Relaxed structures from a DFT study of one Ni atom on free-standing graphene with a divacancy

They can include metastable forms and reference structures, such as a clean host or a free molecule. Learned potentials proposed many of the starting structures, and made any amorphous part.

A slab (C70Ni), relaxed in r2SCAN+rVV10:
71
Lattice="14.7285 0 0 -7.3642 12.7552 0 0 0 14" pbc="T T F"
Ni -0.001 0 7.017
C 9.222 0.337 6.985
C 11.713 0.298 7.004
C 4.275 0.377 6.994
C 6.748 0.356 6.981
C 1.807 0.451 7.009
C 11.722 1.735 7.001
C -0.515 1.792 7.012
C 4.316 1.792 7
C 6.772 1.77 6.986
C 9.239 1.753 6.986
C 1.893 1.854 7.012
C 10.484 2.45 6.993
C 3.109 2.529 7.01
C 5.547 2.483 6.996
C 8.008 2.466 6.987
C 12.963 2.461 7.007
C 0.657 2.567 7.014
C -1.813 3.893 7.004
C 3.091 3.936 7.015
C 5.543 3.898 7.004
C 8.005 3.881 6.993
C 10.465 3.876 6.994
C 0.634 3.959 7.014
C -0.609 4.635 7.008
C 1.861 4.646 7.016
C 4.316 4.618 7.012
C 6.772 4.593 7.001
C 9.233 4.586 6.994
C 11.683 4.6 6.998
C -3.068 6.024 6.996
C -0.625 6.047 7.002
C 1.839 6.048 7.011
C 4.297 6.022 7.013
C 6.759 6.005 7.007
C 9.216 6.005 6.998
C 3.065 6.734 7.01
C 5.522 6.708 7.011
C 7.987 6.709 7.005
C 10.429 6.732 6.996
C -1.855 6.751 6.995
C 0.602 6.75 7.003
C 3.046 8.138 7.004
C 5.5 8.109 7.013
C 7.97 8.121 7.011
C -4.321 8.156 6.998
C -1.871 8.17 6.989
C 0.59 8.162 6.993
C 4.27 8.819 7.009
C 6.728 8.797 7.016
C -3.104 8.88 6.991
C -0.643 8.874 6.986
C 1.819 8.858 6.994
C 9.175 8.863 7.007
C 4.252 10.226 7.008
C 6.705 10.188 7.021
C -5.601 10.294 7.01
C -3.123 10.306 6.99
C -0.647 10.29 6.98
C 1.814 10.272 6.988
C 5.469 10.902 7.018
C -4.361 11.021 7
C -1.878 11.002 6.982
C 0.59 10.985 6.979
C 3.045 10.964 6.996
C 7.876 10.964 7.02
C 5.554 12.304 7.017
C -1.86 12.419 6.984
C 0.613 12.399 6.979
C 3.086 12.378 6.994
C -4.352 12.458 7.001

A slab (C70Ni, net moment 2 μB), relaxed in r2SCAN+rVV10:
71
Lattice="14.7285 0 0 -7.3642 12.7552 0 0 0 14" pbc="T T F"
Ni 14.727 0 7.041
C 9.221 0.337 7
C 11.713 0.298 7.014
C 4.275 0.377 7.009
C 6.748 0.356 7
C 1.807 0.451 7.026
C 11.722 1.735 7.016
C -0.515 1.792 7.026
C 4.316 1.791 7
C 6.772 1.77 6.996
C 9.239 1.753 7.002
C 1.893 1.854 7.015
C 3.109 2.529 7
C 5.547 2.483 6.991
C 8.008 2.466 6.996
C 10.483 2.45 7.008
C 12.962 2.461 7.018
C 0.657 2.567 7.015
C -1.813 3.893 7.009
C 3.091 3.936 6.984
C 5.542 3.898 6.978
C 8.004 3.881 6.988
C 10.465 3.876 7.003
C 0.633 3.958 7
C -0.609 4.635 7
C 1.861 4.646 6.984
C 4.315 4.618 6.971
C 6.772 4.593 6.977
C 9.232 4.586 6.993
C 11.682 4.6 7.004
C -3.068 6.024 7
C -0.625 6.047 6.991
C 1.839 6.048 6.972
C 4.297 6.022 6.96
C 6.759 6.005 6.969
C 9.216 6.005 6.99
C 3.065 6.733 6.96
C 5.522 6.708 6.959
C 7.987 6.709 6.979
C 10.429 6.732 6.997
C -1.855 6.751 6.996
C 0.602 6.75 6.979
C 3.046 8.138 6.959
C 5.5 8.11 6.962
C 7.97 8.121 6.985
C -4.321 8.156 7.001
C -1.871 8.17 6.995
C 0.59 8.162 6.977
C 4.271 8.82 6.962
C 6.728 8.797 6.979
C -3.103 8.879 7.002
C -0.643 8.874 6.988
C 1.819 8.858 6.969
C 9.175 8.863 7.001
C 4.252 10.227 6.979
C 6.705 10.188 7.001
C -5.601 10.294 7.015
C -3.122 10.305 7.007
C -0.647 10.29 6.993
C 1.814 10.273 6.979
C 5.469 10.902 7
C -4.36 11.02 7.017
C -1.878 11.002 7.003
C 0.59 10.985 6.989
C 3.045 10.964 6.985
C 7.877 10.964 7.024
C 5.554 12.305 7.023
C -1.86 12.418 7.004
C 0.613 12.399 6.996
C 3.086 12.379 7
C -4.352 12.457 7.019

A slab (C70), relaxed in r2SCAN+rVV10:
70
Lattice="14.7285 0 0 -7.3642 12.7552 0 0 0 14" pbc="T T F"
C 4.268 0.278 0.026
C 6.721 0.325 0.026
C 9.165 0.363 0.026
C 11.607 0.428 0.026
C 1.667 1.452 0.028
C 13.836 1.521 0.026
C 4.21 1.687 0.029
C 6.677 1.748 0.027
C 9.111 1.777 0.025
C 11.509 1.821 0.024
C 0.408 2.179 0.028
C 2.93 2.298 0.03
C 5.439 2.44 0.029
C 12.765 2.433 0.025
C 7.89 2.478 0.027
C 10.317 2.51 0.025
C 0.509 3.695 0.031
C -1.91 3.845 0.026
C 2.974 3.761 0.034
C 5.45 3.863 0.032
C 7.9 3.905 0.028
C 10.348 3.92 0.025
C -0.661 4.499 0.029
C 1.754 4.466 0.034
C 4.213 4.544 0.035
C 6.68 4.61 0.031
C 9.131 4.627 0.027
C 11.6 4.581 0.026
C -0.623 5.94 0.03
C 1.812 5.93 0.036
C -3.096 5.993 0.026
C 4.265 6.004 0.037
C 6.711 6.048 0.033
C 9.156 6.043 0.027
C -1.841 6.666 0.028
C 0.604 6.661 0.034
C 3.05 6.705 0.037
C 10.411 6.716 0.026
C 5.503 6.778 0.035
C 7.938 6.769 0.03
C -4.285 8.128 0.026
C -1.815 8.082 0.028
C 0.636 8.099 0.033
C 3.102 8.165 0.036
C 5.562 8.243 0.034
C 7.976 8.21 0.029
C -3.033 8.789 0.026
C -0.584 8.804 0.03
C 1.866 8.846 0.034
C 4.341 8.947 0.035
C 9.225 8.864 0.026
C 6.807 9.013 0.031
C -3.001 10.199 0.025
C -0.575 10.23 0.028
C -5.449 10.275 0.026
C 1.877 10.269 0.031
C 4.386 10.411 0.032
C 6.908 10.53 0.03
C -4.194 10.887 0.025
C -1.796 10.932 0.026
C 0.639 10.961 0.028
C 3.105 11.022 0.03
C 8.208 11.187 0.028
C 5.649 11.257 0.03
C -4.292 12.281 0.025
C -1.85 12.346 0.026
C 0.594 12.384 0.026
C 3.047 12.431 0.026
C 5.568 12.712 0.028
C -5.617 12.752 0.026
